Relaxed surfaces of ZrPdSb (Pnma)

Miller indices refer to the conventional cell with roughly a = 6.8 Å, b = 4.3 Å, c = 7.9 Å. A slab's termination, or an adsorbate's site, needn't be the most stable one. Unless it was free, the lattice is the bulk crystal's, which may come from another functional.

A (210) slab (16 Pd, 16 Sb and 16 Zr atoms), relaxed in r2SCAN:
48
Lattice="7.974 0 0 0 11.0481 0 0 0 24.5769" pbc="T T F"
Sb 3.077 2.429 7.428
Sb 0.91 7.953 7.428
Zr 1.724 5.045 7.95
Zr 2.263 10.569 7.95
Pd 0.492 1.82 8.266
Pd 3.495 7.344 8.266
Sb 7.044 4.056 8.543
Pd 4.477 4.58 8.529
Sb 4.917 9.58 8.543
Pd 7.484 10.104 8.529
Zr 5.554 1.421 8.846
Zr 6.407 6.945 8.846
Sb 0.893 0.29 10.406
Zr 2.413 2.903 10.37
Sb 3.094 5.814 10.406
Zr 1.574 8.427 10.37
Pd 0.444 5.222 10.696
Pd 3.543 10.746 10.696
Pd 7.379 2.458 11.014
Pd 4.582 7.982 11.014
Zr 5.636 4.747 11.376
Zr 6.325 10.271 11.376
Sb 4.831 1.869 11.664
Sb 7.13 7.393 11.664
Sb 0.844 3.655 12.913
Sb 3.143 9.18 12.913
Zr 1.649 0.777 13.201
Zr 2.338 6.301 13.201
Pd 3.392 3.066 13.563
Pd 0.595 8.59 13.563
Pd 4.431 0.303 13.881
Pd 7.53 5.827 13.881
Zr 6.4 2.621 14.207
Sb 4.88 5.234 14.171
Zr 5.561 8.145 14.207
Sb 7.081 10.758 14.171
Zr 1.567 4.103 15.731
Zr 2.42 9.627 15.731
Pd 0.49 0.944 16.048
Sb 3.057 1.468 16.034
Pd 3.497 6.468 16.048
Sb 0.93 6.992 16.034
Pd 4.479 3.704 16.311
Pd 7.482 9.228 16.311
Zr 5.711 0.479 16.627
Zr 6.25 6.003 16.627
Sb 7.064 3.095 17.149
Sb 4.897 8.619 17.149

A (101) slab (8 Pd, 8 Sb and 8 Zr atoms), relaxed in r2SCAN:
24
Lattice="4.3392 0 0 0 10.5038 0 0 0 23.7045" pbc="T T F"
Sb 1.085 7.726 7.324
Zr 1.085 4.87 8.038
Zr 3.254 9.858 7.97
Sb 1.085 1.354 8.149
Pd 3.254 2.939 8.244
Pd 3.254 7.174 8.877
Pd 1.085 9.519 9.76
Sb 3.254 4.772 10.106
Pd 1.085 3.148 10.346
Zr 3.254 1.136 10.601
Zr 1.085 6.605 10.82
Sb 3.254 8.762 11.11
Sb 1.085 1.742 12.595
Zr 3.254 3.899 12.884
Zr 1.085 9.368 13.104
Pd 3.254 7.355 13.358
Sb 1.085 5.732 13.598
Pd 3.254 0.985 13.945
Pd 1.085 3.33 14.827
Pd 1.085 7.565 15.46
Sb 3.254 9.149 15.556
Zr 1.085 0.646 15.735
Zr 3.254 5.634 15.667
Sb 3.254 2.778 16.381

A (112) slab (16 Pd, 16 Sb and 16 Zr atoms), relaxed in r2SCAN:
48
Lattice="8.0978 0 0 -3.4475 10.8293 0 0 0 24.5667" pbc="T T F"
Sb -0.567 5.265 7.44
Sb 2.681 2.432 7.469
Pd 1.039 7.367 7.893
Pd 1.443 0.046 8.091
Zr 4.881 4.263 8.152
Sb 3.645 6.879 8.312
Zr 3.408 9.865 8.288
Pd 5.26 1.383 8.395
Sb 0.49 9.873 8.621
Zr -0.127 2.42 8.691
Zr -1.709 7.813 8.738
Pd 1.915 4.716 8.815
Pd -0.881 5.091 10.139
Zr 2.816 1.957 10.435
Zr 1.274 7.354 10.542
Sb -3 10.75 10.467
Sb 5.632 2.944 10.556
Pd 4.095 8.245 10.657
Zr 4.153 5.421 11.136
Pd -0.565 9.71 11.098
Zr 5.661 0.021 11.18
Sb 1.41 4.414 11.419
Pd -0.05 2.25 11.589
Sb -1.551 7.265 11.619
Sb 2.754 8.522 12.948
Pd 4.701 2.707 12.978
Sb 3.24 0.544 13.148
Zr -1.01 4.937 13.387
Zr -2.95 10.366 13.43
Pd 1.767 6.077 13.469
Pd 5.206 7.542 13.909
Sb 7.116 2.013 14.011
Zr -0.071 8.433 14.025
Zr 1.834 3.001 14.132
Sb 4.203 5.037 14.1
Pd 2.084 10.696 14.428
Pd 2.735 0.242 15.751
Zr 2.912 7.974 15.828
Zr 4.777 2.538 15.876
Sb 0.713 5.914 15.946
Pd -0.61 3.575 16.172
Zr 5.892 5.922 16.279
Sb -2.442 8.908 16.255
Zr 7.867 0.694 16.415
Pd 3.207 4.912 16.476
Pd 0.164 8.421 16.674
Sb 1.969 2.526 17.098
Sb 1.77 10.522 17.126

A (013) slab (20 Pd, 20 Sb and 20 Zr atoms), relaxed in r2SCAN:
60
Lattice="6.8371 0 0 0 15.2657 0 0 0 24.7889" pbc="T T F"
Sb 1.83 1.93 7.36
Sb 1.589 9.563 7.36
Sb 5.205 4.907 7.704
Sb 5.05 12.54 7.704
Zr 3.405 7.2 7.907
Zr 0.014 14.833 7.907
Pd 1.075 4.493 8.039
Pd 2.343 12.125 8.039
Pd 6.012 2.348 8.12
Pd 4.244 9.981 8.12
Zr 6.758 7.363 8.411
Zr 3.497 14.996 8.411
Zr 3.372 3.32 9.581
Zr 0.047 10.953 9.581
Pd 1.179 1.141 9.946
Pd 2.24 8.774 9.946
Sb 1.912 6.036 10.073
Sb 1.507 13.669 10.073
Sb 5.263 1.048 10.249
Pd 4.695 5.985 10.169
Sb 4.993 8.681 10.249
Pd 5.56 13.618 10.169
Zr 6.747 3.841 10.482
Zr 3.509 11.473 10.482
Zr 0.11 7.297 12.076
Zr 3.308 14.93 12.076
Sb 1.857 2.344 12.175
Sb 1.561 9.977 12.175
Pd 4.58 2.479 12.364
Pd 2.257 4.921 12.425
Pd 5.676 10.112 12.364
Pd 1.161 12.554 12.425
Sb 4.98 5.056 12.614
Sb 5.276 12.689 12.614
Zr 6.727 0.103 12.713
Zr 3.529 7.736 12.713
Zr 0.09 3.56 14.307
Zr 3.328 11.193 14.307
Sb 1.575 6.352 14.54
Sb 1.844 13.985 14.54
Pd 2.142 1.415 14.62
Pd 1.277 9.048 14.62
Sb 4.925 1.364 14.716
Sb 5.331 8.997 14.716
Pd 5.658 6.259 14.843
Pd 4.597 13.892 14.843
Zr 3.465 4.081 15.208
Zr 6.79 11.714 15.208
Zr 0.079 0.037 16.378
Zr 3.34 7.67 16.378
Pd 5.762 2.908 16.75
Pd 0.826 5.052 16.669
Pd 4.494 10.541 16.75
Pd 2.593 12.685 16.669
Zr 3.432 0.2 16.882
Zr 6.823 7.833 16.882
Sb 1.632 2.494 17.085
Sb 1.787 10.126 17.085
Sb 5.007 5.47 17.429
Sb 5.248 13.103 17.429
